Relaxed surfaces of NiCuS4 (P21/c)

Miller indices refer to the conventional cell with roughly a = 5.7 Å, b = 5.7 Å, c = 5.7 Å, beta = 90.0°. A slab's termination, or an adsorbate's site, needn't be the most stable one. Unless it was free, the lattice is the bulk crystal's, which may come from another functional.

A (010) slab (4 Cu, 4 Ni and 16 S atoms), relaxed in r2SCAN:
24
Lattice="5.7189 0 0 0.0336 5.7315 0 0 0 23.9478" pbc="T T F"
S 2.243 2.148 7.037
S 0.657 5.078 7.071
Ni 2.77 0.003 7.808
Cu 0.097 2.867 7.789
S 3.478 3.445 8.064
S 5.12 0.563 8.196
S 2.244 0.604 9.944
S 0.612 3.521 10.011
Ni 5.709 0.044 10.542
Cu 2.897 2.906 10.506
S 5.147 2.288 11.127
S 3.509 5.192 11.145
S 2.288 2.288 12.821
S 0.649 5.191 12.803
Ni 2.85 0.044 13.406
Cu 0.038 2.906 13.442
S 3.472 3.521 13.937
S 5.103 0.604 14.003
S 2.26 0.563 15.752
S 0.618 3.446 15.884
Ni 5.629 0.003 16.14
Cu 2.956 2.867 16.159
S 5.103 2.148 16.911
S 3.517 5.078 16.877

A (010) slab with F added as an adsorbate (8 Cu, 1 F, 8 Ni and 32 S atoms, net moment 0.3 μB), relaxed in r2SCAN with the first 24 atoms held:
49
Lattice="-5.6853 5.7315 0 -5.7526 -5.7315 0 0 0 23.9478" pbc="T T F"
S -5.095 -0.653 5.821
S -9.195 2.148 5.787
S -3.476 2.148 5.787
S -5.062 5.078 5.821
Cu -5.656 -2.864 6.539
Cu -5.622 2.867 6.539
Ni -8.668 0.003 6.558
Ni -2.949 0.003 6.558
S -7.994 -2.286 6.814
S -7.96 3.445 6.814
S -6.318 0.563 6.946
S -0.599 0.563 6.946
S -9.194 0.604 8.694
S -3.475 0.604 8.694
S -5.141 -2.21 8.761
S -5.107 3.521 8.761
Ni -5.762 -5.688 9.292
Cu -8.574 -2.826 9.256
Cu -2.855 -2.826 9.256
Ni -5.729 0.044 9.292
S -6.324 -3.444 9.877
S -7.963 -0.54 9.895
S -2.244 -0.54 9.895
S -6.291 2.288 9.877
S -10.822 -0.545 11.534
S -5.117 -0.534 11.58
S -9.131 2.278 11.55
S -3.446 2.292 11.56
Ni -2.87 0.045 12.144
Cu -5.719 -2.848 12.173
Ni -8.589 0.038 12.167
Cu -5.689 2.894 12.196
S -8.022 -2.207 12.68
S -2.283 -2.215 12.672
S -0.621 0.591 12.725
S -6.322 0.589 12.823
S -5.14 -2.34 14.489
S -9.217 0.523 14.482
S -3.412 0.599 14.455
S -5.158 3.458 14.61
Cu -8.524 -2.858 14.907
Ni -0.091 0.006 14.865
Cu -8.516 2.885 14.891
Ni -5.782 -0.027 14.993
S -6.32 -3.578 15.612
S -8.034 -0.681 15.637
S -2.217 -0.603 15.593
S -6.403 2.217 15.656
F -5.293 -0.389 16.714
